Relaxed structures from a DFT study of an interstitial O2 molecule in amorphous In-Ga oxide (In:Ga = 1:2)

They can include metastable forms and reference structures, such as a clean host or a free molecule. Learned potentials proposed many of the starting structures, and made any amorphous part.

A periodic cell (Ga48In24O110, charge -2), relaxed in HSE06:
182
Lattice="13.1035 0 0 0 13.1035 0 0 0 13.1035" pbc="T T T"
O 3.173 2.954 0.022
O 5.091 1.366 0.133
O 3.283 10.018 0.073
In 9.248 10.236 0.06
Ga 4.494 6.082 0.423
O 0.803 8.27 0.481
O 6.479 6.508 0.784
O 0.635 11.113 0.842
In 7.032 1.358 0.858
Ga 3.31 1.349 1.044
O 8.662 8.506 0.989
O 10.785 0.675 1.156
O 8.613 2.728 1.162
O 6.065 3.425 1.2
O 5.946 9.494 1.21
In 7.792 4.768 1.322
O 9.775 5.898 1.295
O 3.654 7.715 1.267
Ga 11.695 5.265 1.496
O 11.101 9.948 1.521
Ga 0.391 3.055 1.599
Ga 7.013 8.064 1.647
O 9.039 11.582 1.613
O 11.569 3.352 1.713
Ga 4.185 9.45 1.703
Ga 10.145 2.251 2.024
O 1.652 1.838 2.057
O 4.349 5.33 2.107
In 10.277 7.971 2.127
O 0.395 4.755 2.313
O 12.059 6.926 2.323
Ga 0.586 7.83 2.293
In 10.978 11.927 2.321
O 7.031 0.151 2.58
O 4.081 0.897 2.628
Ga 5.332 3.78 2.899
In 1.223 11.092 2.853
O 3.156 10.166 2.986
Ga 3.606 6.717 3.102
Ga 8.093 11.91 3.139
O 1.785 6.819 3.257
O 0.229 9.313 3.329
O 7.055 4.93 3.402
O 7.567 7.794 3.359
O 12.635 12.377 3.372
O 4.777 8.154 3.554
Ga 2.722 1.568 3.723
O 3.661 3.289 3.71
O 9.628 2.317 3.791
O 2.024 12.684 3.911
In 5.636 0.603 4.038
Ga 0.581 5.464 4.048
O 6.292 2.601 4.098
O 10.104 8.631 4.123
O 9.725 12.316 4.122
O 7.56 10.494 4.197
In 6.28 6.624 4.503
Ga 4.261 9.628 4.569
O 4.348 5.919 4.712
O 4.904 11.44 4.697
In 8.026 3.514 4.842
Ga 8.353 8.847 4.781
Ga 0.322 0.095 4.853
O 1.25 1.788 4.862
In 12.018 8.897 4.9
O 12.429 4.098 4.952
O 12.811 6.829 5.033
Ga 3.615 4.32 5.229
O 3.954 0.924 5.33
In 10.096 1.037 5.329
O 1.795 4.679 5.314
O 9.775 5.227 5.286
O 7.078 12.927 5.41
In 3.04 12.056 5.632
O 2.811 9.866 5.715
O 11.585 10.824 5.701
Ga 6.476 11.109 5.69
Ga 0.715 3.233 5.791
Ga 9.858 11.308 5.766
O 7.672 7.441 5.91
O 5.704 9.298 5.9
O 12.077 0.925 5.956
Ga 11.343 4.868 6.202
O 0.964 12.153 6.256
O 8.703 2.191 6.414
O 8.833 9.94 6.405
Ga 8.73 6.047 6.53
O 4.519 3.613 6.602
O 7.345 4.81 6.551
Ga 4.537 1.811 6.82
Ga 0.364 7.116 6.754
O 12.8 8.806 6.84
O 9.452 12.73 6.847
Ga 7.628 0.352 7.157
O 2.138 7.433 7.194
O 5.198 6.513 7.361
Ga 5.853 8.307 7.43
Ga 2.645 9.244 7.394
In 12.883 10.88 7.378
O 12.572 5.7 7.482
O 0.447 2.852 7.563
O 10.68 3.886 7.628
O 6.789 11.428 7.561
O 3.574 12.035 7.603
O 5.958 1.1 7.719
Ga 12.657 1.256 7.731
Ga 3.435 6.377 7.974
O 3.159 1.699 8.092
O 2.549 4.791 8.139
Ga 6.318 5.114 8.057
O 9.639 6.305 8.074
Ga 9.525 2.503 8.161
Ga 8.335 10.22 8.244
O 4.207 8.839 8.303
O 7.209 8.767 8.548
O 1.467 10.107 8.515
O 11.044 1.388 8.556
O 0.648 0.05 8.734
Ga 2.567 0.088 8.719
O 8.341 1.176 8.8
In 0.574 4.547 8.894
In 5.144 11.61 8.927
O 5.699 3.733 9.027
O 9.819 9.159 9.125
O 11.698 11.314 9.055
In 3.669 3.35 9.22
Ga 10.446 4.934 9.221
O 7.074 6.081 9.452
In 8.687 7.481 9.537
O 8.708 11.562 9.46
In 10.262 12.898 9.54
In 6.527 1.881 9.707
O 9.127 3.659 9.693
O 3.734 6.631 9.785
O 12.041 4.102 10.096
O 3.479 12.412 10.092
O 0.773 6.323 10.201
Ga 4.204 8.47 10.231
Ga 11.046 9.977 10.159
Ga 1.176 9.791 10.268
O 6.247 12.891 10.273
O 5.053 10.132 10.38
O 2.165 4.048 10.612
O 10.417 6.255 10.606
Ga 0.434 13.084 10.648
O 12.644 9.016 10.747
O 1.649 1.303 10.779
O 4.58 2.201 10.798
Ga 2.438 5.899 10.877
O 2.449 8.708 11.007
Ga 7.787 12.148 11.066
O 11.853 0.288 11.171
O 1.068 11.38 11.255
O 9.242 0.16 11.444
In 12.292 6.889 11.353
Ga 8.754 3.357 11.507
In 6.602 6.24 11.481
In 4.51 0.155 11.623
O 8.234 7.55 11.58
O 7.17 2.471 11.687
O 5.197 7.878 11.747
O 7.832 10.392 11.705
Ga 1.888 2.696 11.871
Ga 11.967 3.677 11.886
O 10.843 10.638 11.875
O 10.423 2.683 12.092
O 5.095 4.939 12.13
In 5.926 9.852 12.222
O 8.379 4.992 12.321
Ga 10.633 0.83 12.42
Ga 5.062 3.11 12.484
Ga 9.577 6.6 12.456
O 2.774 6.349 12.577
O 11.022 7.844 12.744
O 0.288 2.892 12.796
O 12.033 5.288 12.762
O 7.009 12.587 12.84
Ga 2.537 8.206 12.867
Ga 2.081 11.424 12.866
O 5.715 11.937 12.864
In 12.376 9.688 13.008
O 2.858 13.027 13.032
